Relaxed structures: Pm-3n Nb3Ge(100) on P63/mmc VP(10-10)

4 cells of Nb3Ge(100) on 5 of VP(10-10), with [011] along [1-21-3]; the film is strained by −3.4% and −4.6% in the plane and +3.2% along its normal. The learned potential PET-MAD placed the film on the substrate, for up to three pairs of terminations. DFT then relaxed up to 6 Å on each side of the interface, with the rest of the substrate held and the rest of the film rigid, and the same atoms of each slab alone.

The interface (20 Ge, 60 Nb, 50 P and 50 V atoms), relaxed in r2SCAN+rVV10:
180
Lattice="3.1373 6.1953 0 -12.5491 6.1953 0 0 0 40.32" pbc="T T F"
P -1.572 1.548 7.389
P -10.984 7.743 7.389
P -7.847 7.743 7.389
P -4.709 7.743 7.389
P -1.572 7.743 7.389
V -0.005 0.105 8.454
V -3.141 2.99 8.455
V -0.004 2.99 8.455
V -9.416 6.3 8.454
V -6.279 6.3 8.454
V -3.142 6.3 8.454
V -0.005 6.3 8.454
V -9.415 9.186 8.455
V -6.278 9.186 8.455
V -3.141 9.186 8.455
P -7.845 4.646 9.136
P -4.708 4.646 9.136
P -1.57 4.646 9.136
P 1.567 4.646 9.136
P -7.845 10.842 9.136
P -3.137 1.548 10.219
P 0 1.548 10.219
P -9.412 7.743 10.219
P -6.274 7.743 10.219
P -3.137 7.743 10.219
V -4.707 3.119 11.053
V -1.57 3.119 11.053
V 1.567 3.119 11.053
V -10.982 6.171 11.052
V -7.845 6.171 11.052
V -4.708 6.171 11.052
V -1.571 6.171 11.052
V 1.567 6.171 11.052
V -7.845 9.315 11.053
V -4.707 9.315 11.053
P -9.412 4.647 11.955
P -6.275 4.646 11.955
P -3.138 4.646 11.955
P -0.001 4.646 11.955
P -9.412 10.842 11.955
P -1.569 1.549 12.847
P -10.98 7.744 12.847
P -7.843 7.744 12.847
P -4.706 7.744 12.847
P -1.569 7.744 12.847
V 0 0 13.753
V -6.274 3.098 13.753
V -3.137 3.098 13.753
V 0 3.098 13.753
V -9.412 6.195 13.753
V -6.274 6.195 13.753
V -3.137 6.195 13.753
V 0 6.195 13.753
V -9.412 9.293 13.753
V -6.274 9.293 13.753
P -7.843 4.646 14.659
P -4.706 4.646 14.659
P -1.569 4.646 14.659
P 1.569 4.646 14.659
P -7.843 10.842 14.659
P 0.005 1.555 15.557
P -9.384 7.745 15.556
P -6.254 7.741 15.566
P -3.155 7.743 15.571
P -0.015 7.746 15.559
V -10.943 6.212 16.449
V 1.58 6.194 16.436
V -10.964 9.286 16.444
V -4.734 3.094 16.465
V -1.59 3.098 16.461
V -7.817 6.213 16.474
V -4.718 6.207 16.527
V -1.589 6.198 16.461
V -7.811 9.285 16.459
V -4.697 9.287 16.527
P 0.003 4.633 17.316
P -9.387 4.671 17.348
P -9.378 10.809 17.284
P -6.287 4.658 17.43
P -3.157 4.676 17.379
P -1.572 1.519 18.264
P -1.639 7.718 18.298
P -10.863 7.77 18.301
P -7.806 7.768 18.319
P -4.751 7.749 18.392
V -3.126 3.071 19.044
V -12.431 6.179 18.959
V 0.002 3.07 19.093
V -0.102 6.14 19.086
V -6.258 3.101 19.183
V -9.274 6.16 19.165
V -9.374 9.364 19.192
V -6.35 9.411 19.163
V -6.311 6.192 19.309
V -3.192 6.165 19.304
P 1.68 4.799 19.859
P -4.793 4.582 20.113
P -1.588 4.65 20.132
P -7.836 4.626 20.328
P -7.807 10.95 20.293
Nb -1.493 0.95 20.857
Nb -10.891 7.312 20.951
Nb -4.946 8.194 20.962
Nb -3.232 3.346 21.504
Nb 0.34 3.908 21.544
Nb -7.873 8.751 21.836
Nb -6.282 3.988 22.33
Nb -7.221 6.373 22.468
Nb -1.629 5.421 22.681
Nb -2.459 7.827 22.699
Nb -8.701 11.223 22.668
Ge -4.389 5.905 22.784
Ge -5.989 10.511 22.832
Ge -10.321 9.057 22.972
Nb -0.227 1.551 23.105
Ge 0.207 7.433 23.074
Nb -9.864 6.699 23.796
Nb -5.185 8.22 23.826
Nb 1.144 5.156 23.858
Nb -3.625 3.619 24.024
Nb -7.953 4.766 25.306
Nb -5.575 5.555 25.287
Nb -3.264 6.325 25.328
Ge -7.518 7.478 25.304
Ge -2.859 9.037 25.304
Nb -7.121 10.219 25.285
Nb 0.793 2.499 25.421
Ge -1.265 4.409 25.398
Nb -0.911 7.101 25.439
Nb -9.439 9.457 25.422
Ge -9.077 12.186 25.357
Nb -1.681 1.687 25.483
Nb 1.105 5.176 26.616
Nb -9.849 6.711 26.608
Nb -5.192 8.269 26.584
Nb -3.634 3.615 26.663
Nb -0.074 0.904 27.981
Nb -0.863 3.25 27.984
Nb -6.348 4.002 27.981
Nb -1.643 5.551 27.981
Ge -4.39 5.947 27.98
Nb -7.137 6.347 27.984
Ge 0.316 7.496 27.98
Nb -2.431 7.896 27.984
Nb -7.917 8.649 27.981
Ge -10.665 9.045 27.98
Ge -5.959 10.593 27.98
Nb -8.706 10.994 27.984
Nb -3.604 3.625 29.328
Nb 1.102 5.174 29.328
Nb -9.879 6.723 29.328
Nb -5.173 8.272 29.328
Nb -1.652 1.682 30.602
Nb 0.718 2.468 30.598
Ge -1.253 4.396 30.562
Nb -7.926 4.779 30.602
Nb -5.557 5.565 30.598
Nb -3.22 6.328 30.602
Nb -0.851 7.114 30.598
Ge -7.527 7.494 30.562
Ge -2.821 9.043 30.562
Nb -9.495 9.426 30.602
Nb -7.126 10.212 30.598
Ge -9.096 12.141 30.562
Nb -3.603 3.625 32.036
Nb 1.103 5.174 32.036
Nb -9.878 6.723 32.036
Nb -5.172 8.272 32.036
Nb -0.067 0.878 33.123
Nb -0.876 3.279 33.134
Nb -6.341 3.975 33.123
Nb -1.635 5.524 33.123
Ge -4.389 5.947 33.089
Nb -7.15 6.376 33.134
Ge 0.317 7.496 33.089
Nb -2.444 7.925 33.134
Nb -7.91 8.622 33.123
Ge -10.664 9.045 33.089
Ge -5.958 10.593 33.089
Nb -8.719 11.023 33.134

The strained slab of Pm-3n Nb3Ge(100) alone (20 Ge and 60 Nb atoms), relaxed in r2SCAN+rVV10:
80
Lattice="3.1373 6.1953 0 -12.5491 6.1953 0 0 0 25.6" pbc="T T F"
Nb -3.475 3.706 6.939
Nb 1.323 5.274 6.941
Nb -9.764 6.793 6.946
Nb -4.979 8.38 6.942
Ge -2.655 1.392 8.18
Nb -0.713 3.384 8.22
Nb -6.171 4.056 8.244
Ge -8.927 4.49 8.205
Nb -1.462 5.596 8.244
Ge -4.222 6.041 8.177
Nb -6.983 6.482 8.248
Nb -7.736 8.693 8.217
Ge -10.498 9.134 8.21
Nb -8.54 11.118 8.249
Nb 0.097 0.957 8.252
Nb -2.269 8.024 8.254
Nb -3.428 3.721 9.461
Nb 1.253 5.258 9.463
Nb -9.699 6.819 9.466
Nb -5.011 8.359 9.465
Nb -1.489 1.776 10.815
Nb 0.883 2.556 10.833
Nb -7.761 4.874 10.829
Nb -5.387 5.656 10.819
Nb -3.055 6.422 10.823
Nb -0.681 7.205 10.821
Nb -9.33 9.522 10.829
Nb -6.959 10.3 10.825
Ge -5.791 2.942 10.867
Ge -1.084 4.489 10.872
Ge -12.065 6.039 10.858
Ge -7.359 7.59 10.871
Nb -3.436 3.714 12.139
Nb 1.273 5.266 12.14
Nb -9.716 6.811 12.14
Nb -5.011 8.362 12.14
Nb 0.094 0.995 13.476
Ge -2.653 1.391 13.475
Nb -0.694 3.34 13.479
Nb -6.18 4.093 13.476
Ge -8.928 4.489 13.475
Nb -1.474 5.642 13.476
Ge -4.222 6.038 13.475
Nb -6.969 6.438 13.479
Nb -2.263 7.987 13.479
Nb -7.749 8.739 13.476
Ge -10.496 9.135 13.475
Nb -8.537 11.084 13.479
Nb -3.436 3.716 14.823
Nb 1.27 5.265 14.823
Nb -9.711 6.814 14.823
Nb -5.005 8.362 14.823
Nb -1.484 1.772 16.097
Nb 0.886 2.558 16.092
Ge -5.79 2.938 16.057
Ge -1.085 4.487 16.057
Nb -7.758 4.87 16.097
Nb -5.389 5.656 16.092
Ge -12.065 6.036 16.057
Nb -3.052 6.419 16.097
Nb -0.683 7.205 16.092
Ge -7.359 7.585 16.057
Nb -9.327 9.516 16.097
Nb -6.957 10.302 16.092
Nb -3.435 3.716 17.53
Nb 1.271 5.265 17.53
Nb -9.709 6.813 17.53
Nb -5.003 8.362 17.53
Nb 0.102 0.968 18.618
Ge -2.652 1.391 18.584
Nb -0.707 3.369 18.629
Nb -6.173 4.066 18.618
Ge -8.927 4.489 18.584
Nb -1.467 5.615 18.618
Ge -4.221 6.038 18.584
Nb -6.982 6.467 18.629
Nb -2.276 8.016 18.629
Nb -7.742 8.712 18.618
Ge -10.496 9.135 18.584
Nb -8.551 11.114 18.629

The interface (20 Ge, 60 Nb, 50 P and 50 V atoms), relaxed in r2SCAN+rVV10:
180
Lattice="3.1373 6.1953 0 -12.5491 6.1953 0 0 0 40.32" pbc="T T F"
P -1.572 1.548 7.187
P -10.984 7.743 7.187
P -7.847 7.743 7.187
P -4.709 7.743 7.187
P -1.572 7.743 7.187
V -0.005 0.105 8.252
V -3.141 2.99 8.253
V -0.004 2.99 8.253
V -9.416 6.3 8.252
V -6.279 6.3 8.252
V -3.142 6.3 8.252
V -0.005 6.3 8.252
V -9.415 9.186 8.253
V -6.278 9.186 8.253
V -3.141 9.186 8.253
P -7.845 4.646 8.934
P -4.708 4.646 8.934
P -1.57 4.646 8.934
P 1.567 4.646 8.934
P -7.845 10.842 8.934
P -3.137 1.548 10.017
P 0 1.548 10.017
P -9.412 7.743 10.017
P -6.274 7.743 10.017
P -3.137 7.743 10.017
V -10.982 6.171 10.85
V -7.845 6.171 10.85
V -4.708 6.171 10.85
V -1.571 6.171 10.85
V 1.567 6.171 10.85
V -4.707 3.119 10.85
V -1.57 3.119 10.85
V 1.567 3.119 10.85
V -7.845 9.315 10.85
V -4.707 9.315 10.85
P -9.412 4.647 11.752
P -6.275 4.646 11.752
P -3.138 4.646 11.752
P -0.001 4.646 11.752
P -9.412 10.842 11.752
P -1.569 1.549 12.645
P -10.98 7.744 12.645
P -7.843 7.744 12.645
P -4.706 7.744 12.645
P -1.569 7.744 12.645
V 0 0 13.551
V -6.274 3.098 13.551
V -3.137 3.098 13.551
V 0 3.098 13.551
V -9.412 6.195 13.551
V -6.274 6.195 13.551
V -3.137 6.195 13.551
V 0 6.195 13.551
V -9.412 9.293 13.551
V -6.274 9.293 13.551
P -7.843 4.646 14.457
P -4.706 4.646 14.457
P -1.569 4.646 14.457
P 1.569 4.646 14.457
P -7.843 10.842 14.457
P -9.399 7.748 15.348
P -3.133 1.547 15.369
P 0.017 1.56 15.352
P -6.266 7.735 15.355
P -3.137 7.731 15.359
V -7.841 6.192 16.245
V -7.826 9.295 16.243
V -4.695 9.274 16.248
V -4.715 3.056 16.282
V -1.551 3.078 16.289
V -10.954 6.219 16.253
V -4.707 6.172 16.259
V -1.569 6.188 16.293
V 1.591 6.233 16.283
V -10.956 9.306 16.253
P -6.27 4.61 17.143
P -9.402 4.652 17.13
P 0.021 4.68 17.136
P -9.393 10.895 17.126
P -3.133 4.575 17.151
P -7.855 7.749 18.053
P -4.677 7.715 18.07
P -10.937 7.782 18.072
P -1.505 1.576 18.186
P -1.579 7.68 18.157
V -9.374 9.354 18.823
V 0.152 3.211 18.885
V -3.169 6.089 18.857
V -6.273 6.201 18.864
V -6.283 9.251 18.871
V 0.033 6.141 19.002
V -12.471 6.23 18.974
V -9.404 6.23 18.981
V -3.137 9.235 19.037
V -3.168 3.028 19.081
P -7.854 4.628 19.512
P -7.789 10.822 19.603
P -4.76 4.669 19.658
P 1.732 4.685 19.938
P -1.615 4.543 19.96
Nb -0.7 2.072 21.124
Nb -2.024 6.747 21.283
Ge -6.4 7.836 21.503
Nb -10.801 8.932 21.484
Nb -6.733 5.131 21.586
Nb -4.342 6.076 21.613
Ge -11.118 6.301 21.611
Nb 0.274 7.491 21.642
Nb -8.452 9.626 21.609
Nb -6.04 10.543 21.557
Ge -4.837 3.191 21.686
Ge -0.103 4.777 21.848
Nb -2.476 4.028 22.629
Nb 2.235 5.487 22.6
Nb -8.768 7.037 22.662
Nb -4.047 8.645 22.697
Nb -5.19 4.373 24.144
Ge -7.977 4.747 24.147
Nb -6.012 6.725 24.142
Nb -11.531 7.406 24.142
Nb -7.616 11.322 24.108
Ge -1.7 1.64 24.189
Nb 0.246 3.561 24.154
Nb -0.524 5.903 24.187
Ge -3.243 6.309 24.181
Nb -1.296 8.265 24.161
Nb -6.805 8.96 24.15
Ge -9.575 9.371 24.166
Nb -2.478 3.974 25.401
Nb 2.196 5.497 25.393
Nb -8.781 7.051 25.42
Nb -4.05 8.625 25.431
Nb -0.544 2.018 26.771
Ge -4.844 3.189 26.77
Ge -0.139 4.737 26.77
Nb -6.818 5.116 26.771
Nb -4.441 5.908 26.769
Ge -11.119 6.286 26.77
Nb -2.112 6.665 26.771
Nb 0.265 7.457 26.769
Ge -6.413 7.835 26.77
Nb -10.716 9.005 26.769
Nb -8.387 9.762 26.771
Nb -6.01 10.554 26.769
Nb -2.49 3.963 28.105
Nb 2.216 5.512 28.105
Nb -8.765 7.061 28.105
Nb -4.059 8.61 28.105
Ge -1.71 1.639 29.366
Nb 0.25 3.583 29.419
Nb -5.237 4.344 29.419
Ge -7.984 4.736 29.366
Nb -0.531 5.893 29.419
Ge -3.278 6.285 29.366
Nb -6.025 6.68 29.419
Nb -11.511 7.442 29.419
Nb -1.319 8.229 29.419
Nb -6.806 8.99 29.419
Ge -9.553 9.383 29.366
Nb -7.593 11.327 29.419
Nb -2.492 3.963 30.802
Nb 2.214 5.512 30.802
Nb -8.767 7.06 30.802
Nb -4.061 8.609 30.802
Nb -0.58 2.01 32.02
Ge -4.849 3.191 32.007
Ge -0.143 4.74 32.007
Nb -6.855 5.108 32.02
Nb -4.41 5.92 32.006
Ge -11.123 6.289 32.007
Nb -2.149 6.657 32.02
Nb 0.296 7.469 32.006
Ge -6.417 7.838 32.007
Nb -10.684 9.018 32.006
Nb -8.424 9.754 32.02
Nb -5.978 10.567 32.006
Nb -2.495 3.967 33.286
Nb 2.211 5.516 33.286
Nb -8.769 7.065 33.286
Nb -4.063 8.614 33.286

The strained slab of Pm-3n Nb3Ge(100) alone (20 Ge and 60 Nb atoms), relaxed in r2SCAN+rVV10:
80
Lattice="3.1373 6.1953 0 -12.5491 6.1953 0 0 0 25.6" pbc="T T F"
Ge -4.758 3.147 6.924
Ge -0.052 4.696 6.924
Ge -11.032 6.245 6.924
Ge -6.326 7.793 6.924
Nb -0.487 1.967 6.968
Nb -6.761 5.065 6.968
Nb -4.318 5.877 6.961
Nb -2.055 6.613 6.968
Nb 0.388 7.426 6.961
Nb -10.592 8.975 6.961
Nb -8.33 9.711 6.967
Nb -5.887 10.523 6.961
Nb -2.405 3.921 8.004
Nb 2.301 5.47 8.004
Nb -8.679 7.019 8.004
Nb -3.973 8.568 8.004
Ge -1.62 1.599 9.524
Nb 0.332 3.549 9.496
Nb -5.139 4.294 9.495
Ge -7.895 4.696 9.524
Nb -0.433 5.843 9.495
Ge -3.189 6.245 9.524
Nb -5.943 6.646 9.496
Nb -11.414 7.392 9.495
Nb -1.237 8.195 9.496
Nb -6.708 8.941 9.496
Ge -9.463 9.343 9.524
Nb -7.512 11.293 9.496
Nb -2.403 3.922 10.791
Nb 2.303 5.471 10.79
Nb -8.678 7.019 10.79
Nb -3.972 8.568 10.791
Nb -0.455 1.977 12.12
Ge -4.756 3.147 12.118
Ge -0.05 4.696 12.118
Nb -6.73 5.075 12.12
Nb -4.353 5.866 12.117
Ge -11.03 6.245 12.118
Nb -2.024 6.623 12.12
Nb 0.353 7.415 12.117
Ge -6.324 7.794 12.118
Nb -10.627 8.964 12.117
Nb -8.298 9.721 12.12
Nb -5.921 10.513 12.117
Nb -2.401 3.922 13.454
Nb 2.304 5.47 13.454
Nb -8.676 7.019 13.454
Nb -3.97 8.568 13.454
Ge -1.621 1.597 14.714
Ge -7.896 4.695 14.714
Ge -3.19 6.244 14.714
Ge -9.464 9.341 14.714
Nb 0.339 3.541 14.767
Nb -5.148 4.303 14.767
Nb -0.442 5.851 14.767
Nb -5.936 6.639 14.767
Nb -11.423 7.4 14.767
Nb -1.23 8.188 14.767
Nb -6.717 8.949 14.767
Nb -7.505 11.285 14.767
Nb -2.404 3.921 16.151
Nb 2.302 5.47 16.151
Nb -8.678 7.019 16.151
Nb -3.972 8.568 16.151
Nb -0.492 1.969 17.369
Ge -4.76 3.15 17.355
Ge -0.054 4.699 17.355
Nb -6.766 5.066 17.369
Nb -4.321 5.879 17.355
Ge -11.035 6.248 17.355
Nb -2.06 6.615 17.369
Nb 0.385 7.428 17.355
Ge -6.329 7.796 17.355
Nb -10.595 8.977 17.355
Nb -8.335 9.713 17.369
Nb -5.89 10.525 17.355
Nb -2.406 3.926 18.634
Nb 2.3 5.475 18.634
Nb -8.681 7.023 18.634
Nb -3.974 8.572 18.634
